Relaxed point defects in OCAl2 (Pna21)

Each is one defect in a periodic cell, named by the atoms that it adds and removes. Nearby atoms may have rearranged, and its site needn't be the most stable one. Unless it was free, the lattice is the bulk crystal's, which may come from another functional.

O in place of one Al atom (Al31C16O17, charge +3), loosely relaxed in r2SCAN:
64
Lattice="-5.603 -6.2586 5.0731 5.603 -6.2586 5.0731 -5.603 6.2586 5.0731" pbc="T T T"
O -0.533 -0.958 2.62
Al -0.414 -3.896 4.413
Al -0.471 -0.89 4.448
Al -3.254 0.741 4.441
Al -3.271 -2.303 4.467
O -2.428 -3.929 5.018
C -5.011 3.884 4.96
O 0.462 -5.505 5.075
O 3.329 -3.917 5.052
C -5.097 -2.404 5.093
C 0.556 -2.397 5.148
C -2.28 -0.795 5.065
O -5.149 0.756 5.061
O -2.389 2.342 5.101
Al -2.373 -3.899 6.874
Al -5.213 3.917 6.919
Al 3.363 -7.001 7.018
Al 0.493 -5.424 6.983
Al 3.316 -4.006 6.957
Al 0.2 -2.448 7.008
Al -5.019 -2.194 7.016
Al -2.347 -0.697 6.968
Al -5.159 0.866 6.992
Al -2.353 -7.007 7.138
Al -2.497 2.327 7.053
O -4.838 -4.823 7.513
C -5.835 -4.074 7.477
O -3.316 -8.585 7.622
O 2.309 -8.633 7.608
O -0.35 -7.04 7.585
C 2.307 -5.467 7.587
C -0.673 -4.048 7.62
O -3.236 -2.369 7.577
O -6.044 -0.76 7.573
O -0.536 -0.824 7.607
C -3.382 0.766 7.637
C -6.152 2.355 7.577
O -8.339 -2.398 7.668
C -3.637 -5.244 7.813
Al -0.451 -10.145 9.364
Al -8.888 0.714 9.374
Al -0.402 -7.084 9.509
Al -0.476 -3.901 9.54
Al -8.772 -2.271 9.534
Al -3.2 -2.31 9.533
O 0.455 -11.723 9.617
Al -3.281 -8.587 9.552
Al -6.087 -0.794 9.551
Al -0.434 -0.822 9.583
Al -3.251 0.696 9.556
C -2.245 -7.026 9.929
Al -3.361 -5.466 9.944
C -5.067 -2.384 9.967
O -5.237 -5.545 10.202
O -2.351 -3.877 10.173
C -2.239 -0.806 10.164
Al -6.133 -3.935 10.33
C -7.875 -0.686 10.259
Al -2.252 -7.068 11.926
Al -5.063 -2.302 11.994
Al -2.337 -3.929 12.089
Al -5.188 -5.539 12.263
C -6.182 -3.858 12.429
C -3.305 -5.547 12.455

O in place of one Al atom (Al31C16O17, charge -1), loosely relaxed in r2SCAN:
64
Lattice="-5.603 -6.2586 5.0731 5.603 -6.2586 5.0731 -5.603 6.2586 5.0731" pbc="T T T"
O -0.454 -0.79 2.57
Al -0.466 -3.841 4.485
Al -3.306 -2.333 4.492
Al -0.472 -0.801 4.526
Al -3.245 0.736 4.469
C -5.003 3.951 5.049
O -5.085 -5.456 5.128
O 0.465 -5.466 5.072
O -2.441 -3.953 5.146
O 3.232 -3.868 5.083
C -5.117 -2.291 5.094
C 0.563 -2.323 5.075
C -2.305 -0.847 5.053
O -5.144 0.82 5.073
O -2.376 2.381 5.069
Al -2.267 -7.108 6.968
Al 3.265 -6.983 7.017
Al 0.477 -5.404 6.998
Al 3.271 -3.959 7.017
Al -5.143 -2.382 7.016
Al 0.46 -2.365 6.994
Al -2.356 -0.782 6.973
Al -5.18 0.845 7.006
Al -2.356 2.265 6.999
Al -5.156 3.868 6.98
Al -5.107 -5.488 7.093
Al -2.351 -4.04 7.135
O -3.267 -8.678 7.579
O 2.333 -8.612 7.614
O -0.352 -7.031 7.551
C 2.262 -5.456 7.62
C -6.116 -3.937 7.587
C -0.529 -3.9 7.599
O -3.233 -2.392 7.638
O -6.084 -0.769 7.566
O -0.46 -0.769 7.626
C -3.369 0.748 7.581
C -6.176 2.354 7.636
C -3.261 -5.701 7.797
O -3.265 -5.954 9.271
Al -3.266 -8.56 9.488
Al -0.405 -7.009 9.466
Al -6.037 -3.888 9.523
Al -0.461 -3.811 9.533
Al -8.813 -2.27 9.526
Al -6.026 -0.82 9.524
Al -8.85 0.73 9.464
Al -3.252 0.76 9.51
Al -0.465 -10.098 9.565
Al -3.182 -2.288 9.592
Al -0.422 -0.796 9.561
C -2.281 -6.914 9.848
C -5.024 -2.341 10.107
C -7.819 -0.749 10.129
O -2.154 -3.643 10.216
C -2.222 -0.705 10.158
O -5.622 -5.453 10.279
Al -2.394 -6.927 11.89
Al -5.212 -5.388 12.032
Al -2.354 -3.962 11.997
Al -5.118 -2.403 12.035
O -3.188 -8.575 12.632
C -3.391 -5.468 12.616
C -6.177 -3.866 12.721

O in place of one Al atom (Al31C16O17, charge -3), loosely relaxed in r2SCAN:
64
Lattice="-5.603 -6.2586 5.0731 5.603 -6.2586 5.0731 -5.603 6.2586 5.0731" pbc="T T T"
Al 0.392 -2.313 1.902
O -0.593 -0.945 2.609
Al -0.425 -3.851 4.391
Al -0.462 -0.8 4.42
Al -3.264 0.744 4.428
Al -3.193 -2.309 4.461
Al -3.405 -5.478 4.568
O -2.2 -3.842 5.023
C -5.02 -2.475 5.008
C -5.063 3.918 5.05
O 0.432 -5.46 5.077
O 3.217 -3.909 5.061
C 0.546 -2.326 5.053
C -2.27 -0.759 5.077
O -5.16 0.737 5.087
O -2.492 2.342 5.132
O -3.91 -4.74 6.539
Al -4.9 -3.164 6.821
Al 0.47 -8.63 7.023
Al -2.339 -7.066 7.031
Al 3.327 -6.981 6.986
Al 0.432 -5.451 7.003
Al -2.251 -4.017 6.991
Al 3.223 -3.944 7.034
Al 0.441 -2.374 6.969
Al -2.399 -0.775 6.993
Al -5.203 0.815 7.047
Al -2.458 2.271 7.011
C -6.144 2.379 7.547
O -3.28 -8.643 7.634
O 2.369 -8.612 7.626
C 2.231 -5.5 7.574
C -0.494 -3.911 7.625
O -3.169 -2.443 7.626
O -0.506 -0.812 7.568
C -3.399 0.736 7.637
O -0.43 -7.05 7.669
C -3.29 -5.531 7.692
O -6.213 -0.548 7.671
C -6.368 -3.627 7.823
Al -0.514 -10.19 9.408
Al -8.857 -2.285 9.53
Al -3.256 -2.301 9.55
Al -6.109 -0.896 9.464
Al -0.473 -0.836 9.535
Al -3.262 -8.538 9.557
Al -0.419 -7.15 9.624
Al -3.336 -5.495 9.591
Al -0.456 -3.881 9.555
Al -6.079 -3.817 9.631
Al -3.299 0.704 9.555
O 0.311 -11.769 9.686
C -2.245 -7.019 10.125
C -2.26 -0.796 10.133
O -5.185 -5.479 10.205
O -2.368 -3.896 10.175
C -5.021 -2.297 10.203
C -7.889 -0.755 10.184
Al -2.334 -6.969 12.087
Al -2.36 -3.962 12.111
Al -5.208 -5.428 12.16
C -6.247 -3.865 12.564
O -3.352 -8.554 12.664
C -3.381 -5.453 12.692

O in place of one Al atom (Al31C16O17, charge -5), loosely relaxed in r2SCAN:
64
Lattice="-5.603 -6.2586 5.0731 5.603 -6.2586 5.0731 -5.603 6.2586 5.0731" pbc="T T T"
O -0.487 -0.81 2.531
Al -0.471 -3.869 4.382
Al -3.268 -2.392 4.427
Al -3.261 0.707 4.439
Al -0.539 -0.889 4.476
Al -3.212 -5.655 4.823
O -2.234 -3.866 5.04
C 0.527 -2.376 5.035
C -2.348 -0.866 5.03
C -5.013 3.992 5.02
O -5.386 -5.458 5.052
O 0.436 -5.449 5.051
O 3.202 -3.932 5.109
C -5.031 -2.421 5.114
O -5.137 0.76 5.051
O -2.67 2.285 5.145
Al -5.219 -5.446 6.943
Al -2.346 -0.754 6.941
Al -5.192 3.858 6.934
Al 3.229 -7.032 6.977
C -3.377 -5.51 7.044
Al 0.444 -5.464 7.004
Al -2.317 -3.98 6.995
Al -5.134 -2.409 7.046
Al 0.449 -2.395 6.961
Al -5.188 0.828 6.964
Al -2.412 2.278 6.97
Al -2.283 -7.064 7.065
Al 3.281 -3.982 7.052
C -6.23 2.322 7.532
O -3.329 -8.646 7.628
O 2.351 -8.581 7.617
O -0.403 -7.01 7.638
C 2.252 -5.498 7.584
C -0.509 -3.928 7.571
O -3.149 -2.371 7.587
O -6.048 -0.758 7.551
O -0.511 -0.831 7.584
C -3.392 0.738 7.601
C -6.122 -3.939 7.691
Al -6.05 -0.789 9.447
Al -0.51 -10.109 9.493
Al -0.428 -7.155 9.543
Al -5.377 -4.007 9.523
Al -0.382 -3.83 9.485
Al -3.075 -2.296 9.549
Al -0.451 -0.79 9.486
Al -3.274 0.732 9.524
Al -3.27 -8.498 9.557
Al -8.801 -2.339 9.556
C -4.929 -2.163 9.9
C -2.189 -7.105 10.124
O -2.015 -3.644 10.102
C -2.218 -0.714 10.143
O -5.613 -5.638 10.222
C -7.713 -0.969 10.224
O -4.118 -4.104 11.062
Al -5.009 -2.598 11.81
Al -2.496 -4.156 11.881
Al -2.414 -7.007 11.998
Al -5.055 -5.337 12.007
O -3.261 -8.686 12.675
C -6.239 -3.859 12.669
C -3.363 -5.658 12.979

O in place of one Al atom (Al31C16O17, charge +2, atomic moments summing to 0.6 μB), loosely relaxed in r2SCAN:
64
Lattice="-5.603 -6.2586 5.0731 5.603 -6.2586 5.0731 -5.603 6.2586 5.0731" pbc="T T T"
O -0.573 -1.013 2.625
Al -0.44 -3.901 4.421
Al -0.473 -0.895 4.442
Al -3.254 0.74 4.431
Al -3.253 -2.301 4.46
O -2.403 -3.912 5.03
O 3.322 -3.908 5.029
C -5.019 3.882 4.98
O 0.454 -5.509 5.076
C -5.083 -2.401 5.067
C 0.552 -2.399 5.128
C -2.275 -0.783 5.07
O -5.147 0.756 5.059
O -2.384 2.346 5.086
Al 0.528 -8.55 6.941
Al 3.337 -4.009 6.944
Al -2.397 -3.886 6.912
Al -5.238 3.882 6.931
Al 3.348 -7.006 7.007
Al 0.48 -5.43 6.995
Al 0.259 -2.453 7.006
Al -5.001 -2.208 7.002
Al -2.334 -0.687 6.977
Al -5.162 0.848 6.991
Al -2.516 -6.945 7.067
Al -2.494 2.338 7.052
O -4.986 -4.989 7.423
C -5.806 -4.024 7.352
O -3.326 -8.584 7.621
O 2.315 -8.635 7.598
O -0.331 -7.033 7.603
C 2.309 -5.461 7.577
C -0.662 -4.028 7.616
O -3.215 -2.31 7.582
O -6.044 -0.783 7.575
O -0.51 -0.818 7.602
C -3.381 0.778 7.631
C -6.17 2.323 7.578
C -3.624 -5.242 7.691
Al -0.437 -10.161 9.363
Al -8.902 0.721 9.424
Al -0.42 -7.087 9.502
Al -0.478 -3.9 9.533
Al -8.789 -2.275 9.518
Al -3.207 -2.299 9.533
Al -3.276 -8.57 9.555
Al -6.087 -0.807 9.551
Al -0.427 -0.813 9.585
Al -3.259 0.708 9.551
O 0.448 -11.723 9.696
Al -3.348 -5.461 9.702
C -2.25 -7.013 9.972
C -5.061 -2.378 9.995
O -5.207 -5.536 10.186
O -2.37 -3.888 10.157
C -2.238 -0.795 10.152
C -7.876 -0.714 10.226
Al -6.124 -3.926 10.34
Al -2.284 -7.035 11.941
Al -2.359 -3.966 12.078
Al -5.155 -5.547 12.202
C -6.175 -3.877 12.427
C -3.311 -5.544 12.55
O -2.834 -8.658 12.707

O in place of one Al atom (Al31C16O17, charge -2, atomic moments summing to 0.5 μB), loosely relaxed in r2SCAN:
64
Lattice="-5.603 -6.2586 5.0731 5.603 -6.2586 5.0731 -5.603 6.2586 5.0731" pbc="T T T"
Al 0.385 -2.319 1.91
O -0.592 -0.936 2.614
Al -0.429 -3.85 4.398
Al -0.463 -0.819 4.429
Al -3.276 0.741 4.431
Al -3.201 -2.307 4.454
Al -3.413 -5.465 4.572
O -2.21 -3.844 5.029
C -5.031 -2.474 5.009
O 0.432 -5.462 5.083
O 3.239 -3.901 5.064
C 0.555 -2.334 5.065
C -2.272 -0.76 5.073
O -5.157 0.736 5.088
O -2.48 2.357 5.11
C -5.076 3.922 5.059
O -3.935 -4.748 6.544
Al -4.841 -3.147 6.808
Al 0.468 -8.615 6.988
Al -2.339 -7.055 7.037
Al 3.325 -6.992 6.982
Al 0.445 -5.442 7.014
Al -2.239 -4.026 6.99
Al 3.193 -3.928 7.018
Al 0.45 -2.375 6.982
Al -2.391 -0.774 6.989
Al -5.208 0.791 7.049
Al -2.471 2.279 7.008
O -3.281 -8.64 7.633
O 2.35 -8.609 7.61
C 2.254 -5.494 7.574
C -0.484 -3.909 7.635
O -3.172 -2.449 7.614
O -0.501 -0.814 7.569
C -3.398 0.736 7.63
C -6.15 2.362 7.554
O -0.416 -7.047 7.662
C -3.291 -5.518 7.691
O -6.211 -0.619 7.672
C -6.315 -3.738 7.832
Al -0.51 -10.177 9.369
Al -3.261 -8.531 9.55
Al -3.262 -2.302 9.537
Al -6.104 -0.827 9.501
Al -0.484 -0.831 9.54
Al -3.292 0.706 9.549
Al -0.418 -7.144 9.617
Al -3.336 -5.492 9.589
Al -0.465 -3.879 9.564
Al -8.882 -2.258 9.562
O 0.295 -11.758 9.674
Al -6.104 -3.851 9.738
C -2.243 -7.014 10.122
C -2.273 -0.799 10.133
O -5.192 -5.483 10.195
O -2.381 -3.893 10.175
C -5.049 -2.29 10.152
C -7.894 -0.742 10.188
Al -2.339 -6.941 12.078
Al -2.367 -3.959 12.108
Al -5.206 -5.441 12.168
C -6.244 -3.859 12.516
O -3.28 -8.57 12.681
C -3.384 -5.449 12.697

O in place of one Al atom (Al31C16O17, charge -4, atomic moments summing to 0.5 μB), loosely relaxed in r2SCAN:
64
Lattice="-5.603 -6.2586 5.0731 5.603 -6.2586 5.0731 -5.603 6.2586 5.0731" pbc="T T T"
O -0.487 -0.806 2.526
Al -0.498 -3.863 4.392
Al -3.296 -2.383 4.429
Al -3.247 0.715 4.444
Al -0.552 -0.882 4.468
Al -3.248 -5.638 4.772
C 0.524 -2.364 5.032
C -2.358 -0.873 5.034
O -5.158 0.769 5.042
C -5.013 3.994 5.018
O -5.296 -5.455 5.051
O 0.426 -5.437 5.052
O -2.295 -3.89 5.055
O 3.206 -3.918 5.108
C -5.074 -2.385 5.118
O -2.654 2.288 5.144
Al -2.355 -0.754 6.945
Al -5.203 3.858 6.93
Al -2.28 -7.08 6.999
Al 3.229 -7.034 6.98
Al -5.189 -5.461 6.975
Al 0.449 -5.446 6.993
Al -2.33 -4 7.025
Al 0.448 -2.382 6.961
Al -5.196 0.84 6.965
Al -2.406 2.262 6.967
Al 3.291 -3.995 7.059
Al -5.127 -2.401 7.059
C -3.356 -5.545 7.212
O -6.071 -0.752 7.548
C -6.24 2.328 7.542
O -3.315 -8.656 7.615
O 2.341 -8.584 7.619
O -0.422 -6.993 7.614
C 2.252 -5.5 7.589
C -0.51 -3.916 7.561
O -3.164 -2.376 7.579
O -0.514 -0.822 7.578
C -3.404 0.74 7.603
C -6.11 -3.942 7.677
Al -0.499 -10.112 9.493
Al -3.296 -8.572 9.514
Al -0.375 -7.1 9.483
Al -5.362 -4.007 9.511
Al -0.386 -3.811 9.477
Al -3.07 -2.292 9.544
Al -6.045 -0.774 9.452
Al -0.434 -0.782 9.48
Al -3.28 0.727 9.522
Al -8.804 -2.349 9.558
C -4.927 -2.153 9.892
O -2.02 -3.658 10.102
C -2.2 -0.705 10.142
C -2.134 -7.22 10.184
O -5.598 -5.638 10.208
C -7.739 -0.933 10.174
O -4.123 -4.095 11.068
Al -5.003 -2.606 11.801
Al -2.502 -4.139 11.89
Al -5.066 -5.341 11.991
Al -2.389 -7.027 12.108
O -3.238 -8.691 12.672
C -6.236 -3.864 12.673
C -3.37 -5.652 12.94

C in place of one O atom (Al32C17O15, charge -1, atomic moments summing to 0.6 μB), relaxed in r2SCAN:
64
Lattice="-5.603 -6.2586 5.0731 5.603 -6.2586 5.0731 -5.603 6.2586 5.0731" pbc="T T T"
Al 0.441 -2.361 1.914
O -0.468 -0.786 2.558
Al -0.453 -3.862 4.447
Al -3.257 0.738 4.432
Al -3.219 -2.315 4.477
Al -0.436 -0.816 4.472
C -5.1 -5.471 5.037
C 0.561 -2.343 5.049
O 0.446 -5.481 5.07
O -2.31 -3.892 5.069
O 3.205 -3.909 5.069
C -5.033 -2.364 5.058
C -2.248 -0.774 5.05
O -5.161 0.775 5.065
O -2.393 2.349 5.074
C -5.043 3.912 5.056
Al -2.366 -6.978 6.98
Al 3.271 -7.001 6.976
Al -5.144 -5.377 6.983
Al 0.438 -5.421 7.001
Al -2.368 -3.99 7.006
Al 3.247 -3.964 7.009
Al -5.157 -2.406 6.992
Al 0.447 -2.382 6.969
Al -2.348 -0.744 6.972
Al -5.164 0.84 7.01
Al -2.39 2.305 6.996
O -3.263 -8.607 7.599
O 2.362 -8.62 7.618
O -0.424 -7.025 7.612
C 2.239 -5.486 7.582
C -0.559 -3.903 7.588
O -3.245 -2.362 7.595
O -6.031 -0.77 7.605
O -0.471 -0.794 7.563
C -3.362 0.772 7.597
C -6.152 2.363 7.593
C -3.352 -5.481 7.681
C -6.183 -3.879 7.66
Al -0.489 -10.156 9.48
Al -3.243 -8.563 9.537
Al -0.434 -7.102 9.529
Al -0.463 -3.862 9.508
Al -8.835 -2.284 9.542
Al -3.238 -2.325 9.526
Al -6.016 -0.843 9.542
Al -0.469 -0.793 9.531
Al -8.871 0.719 9.47
Al -3.253 0.721 9.525
Al -3.256 -5.538 9.595
Al -6.059 -3.869 9.572
C -2.217 -7.075 10.132
O -2.331 -3.902 10.142
C -5.021 -2.352 10.137
C -7.808 -0.783 10.126
C -2.275 -0.817 10.129
O -5.17 -5.487 10.171
Al -2.327 -7.017 12.046
Al -5.134 -2.372 12.049
Al -2.345 -3.954 12.068
Al -5.171 -5.419 12.158
C -3.321 -5.484 12.585
C -6.191 -3.86 12.615
O -3.259 -8.609 12.682

C in place of one Al atom (Al31C17O16, charge +1), loosely relaxed in r2SCAN:
64
Lattice="-5.603 -6.2586 5.0731 5.603 -6.2586 5.0731 -5.603 6.2586 5.0731" pbc="T T T"
O -0.577 -1.009 2.618
Al -0.443 -3.899 4.422
Al -0.47 -0.908 4.436
Al -3.257 0.725 4.438
Al -3.271 -2.286 4.459
O -5.129 -5.465 4.733
O -2.408 -3.911 5.047
O -2.337 2.355 5.032
C -5.026 3.881 5.007
O 0.452 -5.498 5.071
O 3.312 -3.914 5.086
C -5.078 -2.374 5.075
C 0.567 -2.399 5.1
C -2.261 -0.788 5.079
O -5.158 0.758 5.055
Al -2.383 -3.88 6.929
Al 3.333 -7.016 6.995
Al 0.461 -5.434 6.992
Al 3.329 -4.028 6.985
Al 0.368 -2.429 7.003
Al -5.074 -2.33 6.989
Al -2.33 -0.703 6.991
Al -5.164 0.826 6.99
Al -2.403 2.323 7.001
Al -5.221 3.875 6.951
Al -2.428 -6.975 7.053
C -4.83 -4.799 7.539
O -3.295 -8.582 7.604
O 2.314 -8.633 7.598
O -0.447 -7.02 7.59
C 2.278 -5.489 7.585
C -3.614 -5.321 7.648
C -5.94 -4.078 7.639
C -0.63 -3.981 7.598
O -3.244 -2.336 7.598
O -6.063 -0.826 7.584
O -0.471 -0.805 7.595
C -3.371 0.794 7.605
C -6.177 2.309 7.576
Al -0.415 -10.163 9.436
Al -8.918 0.731 9.425
Al -3.253 -8.588 9.541
Al -0.425 -7.098 9.508
Al -0.469 -3.889 9.521
Al -8.811 -2.269 9.539
Al -3.223 -2.271 9.547
Al -3.244 0.726 9.532
Al -6.075 -0.808 9.557
Al -0.402 -0.795 9.587
Al -3.33 -5.477 9.721
Al -6.065 -3.916 9.731
C -2.253 -7.024 10.001
O -2.379 -3.89 10.137
C -5.049 -2.337 10.066
C -2.222 -0.779 10.133
O -5.189 -5.525 10.168
C -7.875 -0.707 10.2
Al -2.313 -7.031 11.961
Al -5.146 -2.362 12.008
Al -5.198 -5.471 12.126
Al -2.374 -3.96 12.084
C -3.347 -5.531 12.544
C -6.179 -3.877 12.566
O -2.994 -8.66 12.687

Al in place of one O atom (Al33C16O15, charge +1), loosely relaxed in r2SCAN:
64
Lattice="-5.603 -6.2586 5.0731 5.603 -6.2586 5.0731 -5.603 6.2586 5.0731" pbc="T T T"
O -0.503 -0.855 2.681
Al -0.373 -3.875 4.407
Al -3.254 -2.416 4.443
Al -3.297 0.711 4.379
Al -0.614 -1.001 4.606
O -2.149 -3.863 5.027
O 3.1 -3.868 5
C -5.095 -2.613 5.03
O -5.133 0.728 5.049
O -2.471 2.351 4.978
C -5.055 4.048 5.016
O 0.458 -5.488 5.056
C 0.55 -2.363 5.114
C -2.406 -0.831 5.066
Al -4.988 -4.615 5.728
Al 3.259 -3.981 6.938
Al -2.497 2.309 6.897
Al -5.178 3.919 6.938
Al -2.333 -7.027 6.961
Al 3.259 -7.011 6.963
Al 0.451 -5.416 7.004
Al -2.33 -3.997 6.958
Al 0.45 -2.401 7.026
Al -2.378 -0.748 6.98
Al -5.154 0.836 6.972
Al -5.117 -2.366 7.06
C 2.261 -5.485 7.543
C -6.09 -3.987 7.541
O -0.489 -0.757 7.522
O -3.292 -8.596 7.587
O 2.329 -8.643 7.581
O -0.375 -7.061 7.604
C -0.555 -3.923 7.625
O -3.229 -2.384 7.561
O -6.026 -0.786 7.566
C -3.369 0.771 7.602
C -6.135 2.361 7.55
C -3.29 -5.517 7.715
Al -5.143 -5.569 8.033
Al -0.82 -10.133 9.145
Al -3.309 -8.52 9.53
Al -0.364 -7.199 9.526
Al -0.411 -3.799 9.526
Al -3.178 -2.339 9.49
Al -8.858 -2.241 9.505
Al -5.976 -0.819 9.507
Al -0.475 -0.606 9.539
Al -8.733 0.732 9.482
Al -3.277 0.707 9.531
Al -2.923 -5.542 9.595
Al -6.179 -3.809 9.682
O -5.342 -5.549 9.955
C -4.989 -2.357 9.994
C -2.141 -7.149 10.148
C -7.752 -0.811 10.114
C -2.272 -0.819 10.129
O -2.263 -3.899 10.157
Al -5.104 -2.338 11.92
Al -2.329 -7.04 12.047
Al -5.205 -5.438 12.079
Al -2.343 -3.954 12.074
C -6.24 -3.827 12.31
C -3.365 -5.498 12.578
O -3.201 -8.626 12.674

Al in place of one O atom (Al33C16O15, charge +3), loosely relaxed in r2SCAN:
64
Lattice="-5.603 -6.2586 5.0731 5.603 -6.2586 5.0731 -5.603 6.2586 5.0731" pbc="T T T"
Al 0.401 -2.393 2.04
O -0.542 -0.768 2.606
Al -0.363 -3.804 4.463
Al -3.238 -2.284 4.463
Al -0.491 -0.825 4.521
Al -3.275 0.753 4.45
O -2.247 -3.845 5.042
C 0.595 -2.294 5.039
O 0.416 -5.456 5.082
O 3.21 -3.901 5.078
C -5.036 -2.38 5.067
C -2.282 -0.759 5.069
O -5.161 0.837 5.081
O -2.397 2.375 5.102
C -4.97 4.103 5.135
Al -4.098 -6.525 5.6
Al 0.411 -2.376 6.949
Al 3.191 -6.986 7.002
Al 0.429 -5.386 7.018
Al -2.408 -3.958 6.957
Al 3.18 -3.947 6.984
Al -5.174 -2.369 6.984
Al -2.421 -0.742 6.969
Al -5.196 0.83 7.004
Al -2.402 2.26 7.03
Al -2.21 -7.061 7.226
Al -5.411 -5.332 7.28
C -3.494 -5.567 7.437
O -3.252 -8.647 7.603
O 2.328 -8.608 7.603
O -0.389 -7.026 7.61
C 2.214 -5.45 7.607
C -0.608 -3.879 7.617
O -3.304 -2.38 7.597
O -6.103 -0.758 7.586
O -0.491 -0.786 7.576
C -3.417 0.766 7.623
C -6.261 2.317 7.613
C -6.283 -3.761 7.693
Al -8.172 0.929 9.073
Al -8.766 -2.347 9.445
Al -0.609 -0.808 9.448
Al -0.481 -10.138 9.524
Al -3.222 -8.584 9.515
Al -0.369 -7.075 9.544
Al -3.326 -5.519 9.475
Al -0.445 -3.796 9.534
Al -3.307 -2.29 9.501
Al -3.288 0.739 9.539
Al -6.118 -3.843 9.615
Al -6.005 -0.836 9.551
C -2.219 -7.021 9.939
O -2.386 -3.885 10.044
O -5.188 -5.472 10.105
C -5.075 -2.357 10.171
C -2.328 -0.8 10.154
C -7.861 -0.704 10.152
Al -2.357 -7.031 11.873
Al -2.42 -3.882 11.925
Al -5.201 -5.44 12.089
Al -5.131 -2.401 12.089
C -3.344 -5.482 12.461
O -3.291 -8.573 12.634
C -6.188 -3.916 12.663

Al in place of one O atom (Al33C16O15, charge +5), loosely relaxed in r2SCAN:
64
Lattice="-5.603 -6.2586 5.0731 5.603 -6.2586 5.0731 -5.603 6.2586 5.0731" pbc="T T T"
O -0.516 -0.849 2.626
Al 2.345 -5.468 4.501
Al -3.27 -2.243 4.515
Al -0.5 -0.829 4.547
Al -3.264 0.78 4.468
Al -0.442 -3.837 4.595
Al -3.346 -5.427 5.032
O -2.353 -3.799 5.12
O 3.17 -3.837 5.109
C -5.085 -2.315 5.108
C 0.597 -2.285 5.139
C -2.284 -0.735 5.11
O -5.182 0.79 5.112
O -2.366 2.418 5.092
C -5.041 3.891 5.12
O 0.488 -5.47 5.154
Al -2.296 -7.035 6.966
Al 3.145 -3.939 7.041
Al -2.43 -3.834 7.003
Al 0.299 -2.476 7.046
Al -5.205 -2.347 7.036
Al -2.423 -0.694 7.009
Al -5.06 0.821 6.991
Al -2.395 2.316 6.983
Al -5.256 3.798 7.044
Al 0.468 -8.654 7.116
Al 3.193 -6.992 7.074
Al 0.417 -5.432 7.068
Al -5.39 -5.46 7.232
C -3.48 -5.471 7.242
O -3.305 -8.6 7.524
O -0.472 -7.04 7.604
C 2.201 -5.468 7.641
C -0.677 -3.978 7.641
C -6.254 -3.845 7.641
O -0.527 -0.821 7.623
O 2.324 -8.614 7.675
O -3.303 -2.32 7.66
C -3.338 0.843 7.665
C -6.332 2.148 7.707
O -5.866 -0.719 7.765
Al -7.289 0.339 8.257
Al -3.337 -5.439 9.323
Al -3.285 -8.594 9.39
Al -0.663 -9.918 9.546
Al -0.475 -3.909 9.546
Al -8.837 -2.25 9.515
Al -0.57 -1.028 9.483
Al -0.471 -7.035 9.565
Al -6.111 -3.867 9.58
Al -3.227 -2.285 9.559
Al -5.802 -0.914 9.78
C -2.344 -6.99 9.91
C -7.705 -0.684 10.007
O -5.168 -5.484 10.109
O -2.384 -3.922 10.108
C -2.263 -0.742 10.217
C -4.959 -2.481 10.277
Al -3.196 -7.17 11.587
Al -2.538 -3.899 12.01
Al -5.302 -5.424 12.155
O -3.425 -8.639 12.684
C -3.463 -5.549 12.716
C -6.22 -3.888 12.732

Al in place of one O atom (Al33C16O15, charge -1), loosely relaxed in r2SCAN:
64
Lattice="-5.603 -6.2586 5.0731 5.603 -6.2586 5.0731 -5.603 6.2586 5.0731" pbc="T T T"
O -0.512 -0.811 2.66
Al -0.371 -3.835 4.437
Al -3.286 0.714 4.398
Al -3.201 -2.413 4.464
Al -0.513 -0.822 4.579
O -2.13 -3.875 5.04
O 3.07 -3.9 5.041
C -5.07 -2.633 5.02
C -5.067 4.006 5.028
O 0.458 -5.478 5.057
Al -4.866 -4.789 5.149
C 0.532 -2.307 5.099
C -2.35 -0.812 5.063
O -5.15 0.707 5.063
O -2.558 2.331 5.054
Al -2.521 2.302 6.902
Al -2.395 -6.975 6.981
Al 3.274 -7.001 6.975
Al 0.435 -5.417 6.996
Al -2.374 -4.065 7.021
Al 3.25 -3.983 7.023
Al -5.161 -2.517 7.031
Al 0.427 -2.373 7.008
Al -2.367 -0.762 6.98
Al -5.151 0.815 6.996
Al -5.194 3.937 6.952
Al -5.189 -5.418 7.388
O 2.371 -8.65 7.619
O -3.33 -8.607 7.57
O -0.373 -7.029 7.617
C 2.233 -5.504 7.558
C -0.559 -3.914 7.594
O -3.25 -2.402 7.559
O -5.998 -0.809 7.562
O -0.499 -0.781 7.555
C -3.363 0.754 7.623
C -6.113 2.358 7.579
C -3.315 -5.531 7.877
C -6.255 -3.85 7.862
Al -0.926 -9.963 9.151
Al -8.557 0.701 9.212
Al -3.343 -8.538 9.509
Al -0.362 -7.188 9.519
Al -0.439 -3.822 9.496
Al -8.862 -2.268 9.518
Al -3.17 -2.345 9.491
Al -5.95 -0.878 9.511
Al -3.276 0.682 9.547
Al -0.462 -0.63 9.588
Al -3.208 -5.596 9.838
Al -6.093 -3.84 9.807
C -2.134 -7.233 10.092
O -2.244 -3.873 10.135
C -4.926 -2.333 10.104
C -7.741 -0.818 10.103
C -2.264 -0.826 10.139
O -5.238 -5.521 10.22
Al -2.262 -7.144 11.979
Al -2.287 -3.913 12.004
Al -5.091 -2.302 11.979
C -3.243 -5.526 12.303
Al -5.187 -5.393 12.325
C -6.277 -3.76 12.315
O -3.275 -8.619 12.682
